Relaxed structures: AlP

In AlP, one Al atom in 18 was replaced by B, Mg or Ni. All runs used one cell of 36 atoms, in which the atoms and the lattice relaxed.

B substituting for Al in AlP (P63/mmc), 1 in 18, relaxed in r2SCAN (VASP):
36
Lattice="5.37 3.1115 -5.7011 5.4358 -3.1383 5.7468 -0.0096 -6.2063 -5.7011" pbc="T T T"
Al 5.44 -3.142 -8.578
P 1.901 -5.17 -7.278
P 5.427 0.937 -7.278
P 3.595 -2.076 -7.154
P 5.369 -5.194 -7.108
P 9.018 -5.208 -7.086
P 7.182 -2.054 -7.108
Al 1.798 -3.164 -5.765
Al 3.639 0.024 -5.765
Al 3.539 -6.224 -5.658
Al 5.36 -3.095 -5.706
Al 7.158 0.046 -5.658
B 9.785 -5.65 -5.41
P 3.597 -4.155 -4.261
P 7.17 -4.14 -4.265
P 5.396 -1.038 -4.261
Al 7.274 -6.252 -2.863
Al 9.05 -3.175 -2.863
Al 3.67 -6.237 -2.81
Al 1.934 -3.101 -2.796
Al 5.427 -3.134 -2.811
Al 3.652 -0.126 -2.796
Al 7.235 -0.061 -2.81
P 5.441 -5.211 -1.41
P 3.647 -2.106 -1.356
P 7.232 -2.108 -1.41
Al 3.564 -6.125 0.012
Al 7.086 -0.026 0.012
Al 5.455 -3.15 0.09
P 5.376 -7.432 1.277
P 9.124 -0.941 1.277
P 7.272 -4.2 1.421
P 3.657 -4.157 1.466
P 5.428 -1.09 1.466
P 1.875 -1.083 1.568
Al 5.536 -3.197 3.034

B substituting for Al in AlP (P63/mmc), 1 in 18, relaxed in PBEsol (VASP):
36
Lattice="5.3452 3.0856 -5.7387 5.4053 -3.1208 5.7751 0.0004 -6.1719 -5.7387" pbc="T T T"
Al 5.421 -3.131 -8.629
P 1.891 -5.145 -7.301
P 5.4 0.934 -7.301
P 5.356 -5.176 -7.163
P 3.59 -2.074 -7.205
P 7.16 -2.052 -7.163
P 8.987 -5.19 -7.12
Al 1.803 -3.144 -5.799
Al 3.623 0.009 -5.799
Al 5.347 -3.088 -5.746
B 9.766 -5.639 -5.437
P 3.587 -4.137 -4.297
P 7.141 -4.124 -4.302
P 5.375 -1.04 -4.297
Al 7.241 -6.223 -2.891
Al 9.009 -3.16 -2.891
Al 3.651 -6.199 -2.833
Al 1.902 -3.091 -2.836
Al 5.397 -3.117 -2.842
Al 3.627 -0.103 -2.836
Al 7.193 -0.064 -2.833
P 5.425 -5.187 -1.426
P 3.627 -2.095 -1.381
P 7.204 -2.106 -1.426
Al 3.563 -6.103 0.005
Al 1.789 -3.05 0.032
Al 3.536 -0.026 0.032
Al 7.066 -0.035 0.005
Al 5.425 -3.133 0.062
P 5.369 -7.382 1.293
P 9.077 -0.96 1.293
P 7.229 -4.174 1.425
P 3.64 -4.125 1.474
P 5.391 -1.091 1.474
P 1.859 -1.074 1.565
Al 5.491 -3.171 3.031

Mg substituting for Al in AlP (P63/mmc), 1 in 18, relaxed in r2SCAN (VASP):
{"group": "R-3m", "cell": {"a": 10.797, "c": 17.169}, "sites": [["Al", "3b", 0, 0, 0.5], ["Al", "6c", 0, 0, 0.1647], ["Al", "6c", 0, 0, 0.3324], ["Al", "18f", 0, 0.3316, 0], ["Al", "18g", 0, 0.3346, 0.5], ["Mg", "3a", 0, 0, 0], ["P", "18h", 0.1078, 0.5539, 0.5809], ["P", "18h", 0.1108, 0.5554, 0.9171], ["P", "18h", 0.1109, 0.5554, 0.2499]]}

Mg substituting for Al in AlP (P63/mmc), 1 in 18, relaxed in PBEsol (VASP):
{"group": "R-3m", "cell": {"a": 10.733, "c": 17.329}, "sites": [["Al", "3b", 0, 0, 0.5], ["Al", "6c", 0, 0, 0.1648], ["Al", "6c", 0, 0, 0.3325], ["Al", "18f", 0, 0.3315, 0], ["Al", "18g", 0, 0.3337, 0.5], ["Mg", "3a", 0, 0, 0], ["P", "18h", 0.1071, 0.5535, 0.5808], ["P", "18h", 0.1106, 0.5553, 0.917], ["P", "18h", 0.1109, 0.5554, 0.25]]}

Ni substituting for Al in AlP (P63/mmc), 1 in 18, relaxed in r2SCAN (VASP):
{"group": "R-3m", "cell": {"a": 10.75, "c": 17.01}, "sites": [["Al", "3b", 0, 0, 0.5], ["Al", "6c", 0, 0, 0.1627], ["Al", "6c", 0, 0, 0.3329], ["Al", "18f", 0, 0.3336, 0], ["Al", "18g", 0, 0.3322, 0.5], ["Ni", "3a", 0, 0, 0], ["P", "18h", 0.11, 0.22, 0.92], ["P", "18h", 0.1106, 0.2212, 0.249], ["P", "18h", 0.1107, 0.2215, 0.5834]]}

Ni substituting for Al in AlP (P63/mmc), 1 in 18, relaxed in PBEsol (VASP):
{"group": "R-3m", "cell": {"a": 10.705, "c": 17.082}, "sites": [["Al", "3b", 0, 0, 0.5], ["Al", "6c", 0, 0, 0.1625], ["Al", "6c", 0, 0, 0.3333], ["Al", "18f", 0, 0.3345, 0], ["Al", "18g", 0, 0.3335, 0.5], ["Ni", "3a", 0, 0, 0], ["P", "18h", 0.1094, 0.2189, 0.9213], ["P", "18h", 0.1102, 0.2205, 0.2487], ["P", "18h", 0.1109, 0.2217, 0.5832]]}
